Relaxed point defects in SnSbRb (P63mc)

Each is one defect in a periodic cell, named by the atoms that it adds and removes. Nearby atoms may have rearranged, and its site needn't be the most stable one. Unless it was free, the lattice is the bulk crystal's, which may come from another functional.

One Rb vacancy (Rb39Sb40Sn40, charge -1), relaxed in r2SCAN+rVV10:
119
Lattice="8.8393 -15.3101 0 -11.0491 -3.8275 -13.5387 11.0491 -3.8275 -13.5387" pbc="T T T"
Rb 6.627 -21.69 -23.101
Rb 11.055 -21.687 -23.1
Rb 4.419 -17.864 -23.1
Rb 8.842 -17.861 -23.1
Rb 2.215 -14.039 -23.091
Rb 6.641 -14.031 -23.086
Rb 0.004 -10.208 -23.1
Rb 4.43 -10.201 -23.088
Sn 6.626 -19.139 -20.378
Sn 11.052 -19.138 -20.379
Sn -0.001 -7.664 -20.383
Sn 8.836 -15.354 -20.34
Sn 4.419 -15.312 -20.342
Sn 2.211 -11.488 -20.341
Sn 6.611 -11.5 -20.312
Sn -4.381 -7.634 -20.338
Sn 4.386 -7.641 -20.342
Sb 4.426 -17.866 -18.944
Sb 8.841 -17.923 -18.941
Sb 13.257 -17.866 -18.944
Sb 6.634 -14.066 -18.914
Sb 11.045 -14.068 -18.918
Sb 2.209 -14.04 -18.93
Sb 0.004 -10.205 -18.945
Sb 4.401 -10.194 -18.918
Sb 8.837 -10.213 -18.926
Sb -2.15 -6.351 -18.939
Sb 2.16 -6.354 -18.946
Sb 6.606 -6.374 -18.922
Rb 6.698 -16.702 -16.321
Rb 10.98 -16.709 -16.323
Rb 2.23 -16.596 -16.326
Rb 15.452 -16.597 -16.325
Rb 4.421 -12.758 -16.329
Rb 8.836 -12.782 -16.316
Rb 13.247 -12.783 -16.327
Rb 0.004 -12.738 -16.325
Rb 6.611 -8.928 -16.317
Rb 11.048 -8.936 -16.324
Rb -2.143 -8.817 -16.324
Rb 2.147 -8.814 -16.326
Rb -4.279 -5.107 -16.322
Rb 4.288 -5.108 -16.324
Rb 8.819 -5.107 -16.325
Sn 2.235 -19.146 -13.577
Sn 0.001 -15.302 -13.575
Sn 4.444 -15.318 -13.578
Sn 8.84 -15.312 -13.551
Sn 13.234 -15.325 -13.574
Sn -2.21 -11.451 -13.576
Sn 2.209 -11.452 -13.58
Sn 6.634 -11.475 -13.569
Sn 11.047 -11.48 -13.57
Sn -4.421 -7.651 -13.557
Sn 4.417 -7.654 -13.556
Sn 8.837 -7.655 -13.57
Sn 0 -7.595 -13.578
Sn -2.156 -3.858 -13.579
Sn 2.151 -3.861 -13.58
Sn 6.604 -3.839 -13.576
Sb -2.213 -16.582 -12.166
Sb 2.215 -16.585 -12.177
Sb 15.459 -16.59 -12.173
Sb 4.414 -12.756 -12.177
Sb 8.838 -12.753 -12.157
Sb 13.254 -12.767 -12.169
Sb -4.42 -12.75 -12.172
Sb -0.002 -12.745 -12.174
Sb -6.635 -8.931 -12.153
Sb 6.63 -8.929 -12.154
Sb 11.047 -8.929 -12.163
Sb -8.834 -5.098 -12.172
Sb 4.399 -5.104 -12.152
Sb 8.831 -5.099 -12.17
Sb 6.632 -16.601 -12.148
Sb 11.041 -16.605 -12.147
Sb -2.207 -8.914 -12.149
Sb 2.199 -8.919 -12.146
Sb -4.406 -5.101 -12.15
Sb -0.005 -5.107 -12.09
Rb 2.213 -14.032 -9.559
Rb 6.625 -14.04 -9.563
Rb 11.049 -14.046 -9.558
Rb 4.411 -10.202 -9.558
Rb 8.837 -10.208 -9.551
Rb 6.625 -6.37 -9.551
Rb 4.418 -17.868 -9.549
Rb 8.839 -17.859 -9.535
Rb 13.263 -17.874 -9.549
Rb -0.013 -10.206 -9.548
Rb -2.222 -6.386 -9.527
Rb 2.215 -6.384 -9.53
Sn 4.421 -15.312 -6.802
Sn 8.839 -15.308 -6.795
Sn 13.259 -15.312 -6.803
Sn 2.215 -11.482 -6.801
Sn 6.63 -11.484 -6.805
Sn 11.05 -11.486 -6.805
Sn -0.001 -7.679 -6.784
Sn 8.841 -7.658 -6.804
Sn 4.443 -7.648 -6.785
Sn -2.224 -3.823 -6.785
Sn 2.228 -3.821 -6.783
Sb 6.63 -14.032 -5.39
Sb 11.053 -14.034 -5.39
Sb 4.429 -10.207 -5.387
Sb 8.843 -10.211 -5.394
Sb 2.216 -6.385 -5.388
Sb 6.657 -6.36 -5.381
Sb 0.003 -2.551 -5.387
Sb 4.451 -2.543 -5.379
Rb 8.842 -12.758 -2.78
Rb 6.64 -8.912 -2.785
Rb 4.436 -5.099 -2.779
Rb 2.235 -1.279 -2.787
Sn 8.839 -15.308 -0.036
Sn 6.625 -11.479 -0.035
Sn 4.413 -7.649 -0.034
Sn 2.212 -3.827 -0.031

Sn in place of one Sb atom (Rb40Sb39Sn41, charge -1), relaxed in r2SCAN+rVV10:
120
Lattice="8.8393 -15.3101 0 -11.0491 -3.8275 -13.5387 11.0491 -3.8275 -13.5387" pbc="T T T"
Rb 6.626 -21.691 -23.11
Rb 11.053 -21.695 -23.111
Rb 4.436 -17.874 -23.102
Rb 8.84 -17.86 -23.108
Rb 2.208 -14.035 -23.095
Rb 6.629 -14.05 -23.101
Rb -0.002 -10.188 -23.102
Rb 4.404 -10.2 -23.104
Sn 6.622 -19.137 -20.332
Sn 11.058 -19.135 -20.333
Sn 4.419 -15.315 -20.338
Sn 8.839 -15.31 -20.335
Sn 2.207 -11.482 -20.338
Sn 6.626 -11.486 -20.342
Sn -0.001 -7.663 -20.332
Sn 4.424 -7.656 -20.334
Sb 4.414 -17.86 -18.916
Sb 8.841 -17.864 -18.926
Sb 13.268 -17.859 -18.914
Sb 2.21 -14.036 -18.933
Sb 6.628 -14.035 -18.926
Sb 11.053 -14.036 -18.925
Sb 0.001 -10.216 -18.915
Sb 4.421 -10.21 -18.926
Sb 8.838 -10.209 -18.931
Sb -2.211 -6.382 -18.923
Sb 2.213 -6.381 -18.926
Sb 6.634 -6.377 -18.921
Rb 2.191 -16.577 -16.297
Rb 6.627 -16.59 -16.315
Rb 11.051 -16.589 -16.314
Rb 15.485 -16.575 -16.293
Rb 0.004 -12.782 -16.298
Rb 4.41 -12.767 -16.31
Rb 8.84 -12.76 -16.31
Rb 13.267 -12.765 -16.307
Rb -2.214 -8.946 -16.308
Rb 2.209 -8.934 -16.313
Rb 6.629 -8.932 -16.312
Rb 11.049 -8.925 -16.308
Rb -4.43 -5.105 -16.309
Rb -0.002 -5.108 -16.311
Rb 4.427 -5.101 -16.31
Rb 8.857 -5.097 -16.296
Sn -2.212 -19.096 -13.568
Sn 2.207 -19.137 -13.56
Sn 6.629 -19.135 -13.564
Sn 11.045 -19.134 -13.562
Sn 15.469 -19.132 -13.557
Sn -4.384 -15.327 -13.567
Sn -0.039 -15.328 -13.57
Sn 4.419 -15.321 -13.566
Sn 8.837 -15.311 -13.564
Sn 13.255 -15.319 -13.564
Sn -2.212 -11.486 -13.557
Sn 2.203 -11.471 -13.564
Sn 6.62 -11.488 -13.564
Sn 11.051 -11.479 -13.561
Sn -4.422 -7.656 -13.559
Sn -0.001 -7.654 -13.563
Sn 8.826 -7.654 -13.564
Sn 4.419 -7.649 -13.561
Sb 2.201 -16.576 -12.176
Sb 6.632 -16.584 -12.158
Sb 11.039 -16.583 -12.156
Sb 15.47 -16.572 -12.173
Sb -4.431 -12.766 -12.171
Sb 0.007 -12.766 -12.175
Sb 4.409 -12.766 -12.163
Sb 8.835 -12.757 -12.16
Sb 13.26 -12.761 -12.163
Sb -6.634 -8.931 -12.151
Sb -2.211 -8.929 -12.157
Sb 2.211 -8.921 -12.156
Sb 6.621 -8.942 -12.158
Sb 11.045 -8.924 -12.163
Sb -8.854 -5.107 -12.176
Sb -4.419 -5.104 -12.159
Sb -0.004 -5.103 -12.158
Sb 4.414 -5.1 -12.157
Sb 8.845 -5.108 -12.175
Sn -2.213 -16.587 -12.086
Rb 4.404 -17.858 -9.566
Rb 8.838 -17.866 -9.552
Rb 13.271 -17.856 -9.562
Rb 2.193 -14.049 -9.565
Rb 6.623 -14.036 -9.555
Rb 11.055 -14.035 -9.555
Rb -0.002 -10.224 -9.564
Rb 4.417 -10.213 -9.554
Rb 8.842 -10.203 -9.556
Rb -2.215 -6.385 -9.554
Rb 2.209 -6.381 -9.552
Rb 6.641 -6.372 -9.564
Sn 4.418 -15.31 -6.799
Sn 8.839 -15.31 -6.8
Sn 13.26 -15.311 -6.798
Sn 2.21 -11.488 -6.801
Sn 6.631 -11.485 -6.801
Sn 11.046 -11.486 -6.801
Sn -0.001 -7.66 -6.799
Sn 4.422 -7.655 -6.802
Sn 8.841 -7.655 -6.799
Sn -2.214 -3.828 -6.802
Sn 2.211 -3.828 -6.802
Sn 6.625 -3.832 -6.792
Sb 6.63 -14.036 -5.389
Sb 11.05 -14.036 -5.388
Sb 4.421 -10.208 -5.395
Sb 8.84 -10.207 -5.39
Sb 2.211 -6.381 -5.392
Sb 6.632 -6.386 -5.381
Sb 0 -2.553 -5.394
Sb 4.416 -2.551 -5.382
Rb 8.836 -12.76 -2.757
Rb 6.625 -8.957 -2.757
Rb 4.418 -5.107 -2.775
Rb 2.187 -1.271 -2.758
Sn 4.427 -7.646 -0.023
Sn 2.219 -3.823 -0.026
